Relaxed point defects in Hf3ZrC4 (Pm-3m)

Each is one defect in a periodic cell, named by the atoms that it adds and removes. Nearby atoms may have rearranged, and its site needn't be the most stable one. Unless it was free, the lattice is the bulk crystal's, which may come from another functional.

One interstitial He atom (C8HeHf6Zr2), relaxed in r2SCAN with the lattice free:
17
Lattice="4.6942 0.0069 -4.6942 0.0069 4.6942 4.6942 4.6942 -4.6942 0.0069" pbc="T T T"
Zr 9.357 -4.655 -4.645
Hf 7.068 -2.365 -4.641
Hf 7.068 -4.65 -2.356
Hf 9.352 -2.365 -2.356
C 7.038 -2.336 -2.327
C 4.67 0.032 -2.338
C 4.67 -2.347 0.041
Zr 4.671 0.031 0.04
C 7.049 0.032 0.041
Hf 2.356 2.346 0.034
C 2.387 0.064 0.073
C 4.638 2.315 0.073
C 4.638 0.064 2.325
Hf 2.356 0.025 2.355
C 2.361 2.341 2.35
Hf 4.677 2.346 2.355
He 1.119 3.583 3.592

One C vacancy (C31Hf24Zr8), relaxed in r2SCAN:
63
Lattice="9.3169 0 0 0 9.3169 0 0 0 9.3169" pbc="T T T"
Zr 4.729 0 0
C 6.988 0 0
Zr 9.246 0 0
C 0.011 2.321 0
C 4.647 2.321 0
Hf 6.988 2.343 0
Hf 2.329 2.421 0
C 2.329 4.658 0
Zr 4.676 4.658 0
C 6.988 4.658 0
Zr 9.299 4.658 0
Hf 2.329 6.895 0
C 0.011 6.996 0
C 4.647 6.996 0
Hf 6.988 6.974 0
C 0.011 0 2.321
C 4.647 0 2.321
Hf 6.988 0 2.343
Hf 0.002 2.327 2.327
C 2.329 2.32 2.32
Hf 4.656 2.327 2.327
C 6.988 2.329 2.329
C -0.001 4.658 2.33
Hf 2.329 4.658 2.346
C 4.659 4.658 2.33
Hf 6.988 4.658 2.333
Hf 0.002 6.99 2.327
C 2.329 6.997 2.32
Hf 4.656 6.99 2.327
C 6.988 6.988 2.329
Hf 2.329 0 2.421
C 2.329 0 4.658
Zr 4.676 0 4.658
C 6.988 0 4.658
Zr 9.299 0 4.658
C -0.001 2.33 4.658
Hf 2.329 2.346 4.658
C 4.659 2.33 4.658
Hf 6.988 2.333 4.658
C 2.329 4.658 4.658
Zr 4.663 4.658 4.658
C 6.988 4.658 4.658
Zr 9.313 4.658 4.658
C -0.001 6.987 4.658
Hf 2.329 6.971 4.658
C 4.659 6.987 4.658
Hf 6.988 6.984 4.658
Hf 2.329 0 6.895
C 0.011 0 6.996
C 4.647 0 6.996
Hf 6.988 0 6.974
Hf 0.002 2.327 6.99
C 2.329 2.32 6.997
Hf 4.656 2.327 6.99
C 6.988 2.329 6.988
C -0.001 4.658 6.987
Hf 2.329 4.658 6.971
C 4.659 4.658 6.987
Hf 6.988 4.658 6.984
Hf 0.002 6.99 6.99
C 2.329 6.997 6.997
Hf 4.656 6.99 6.99
C 6.988 6.988 6.988
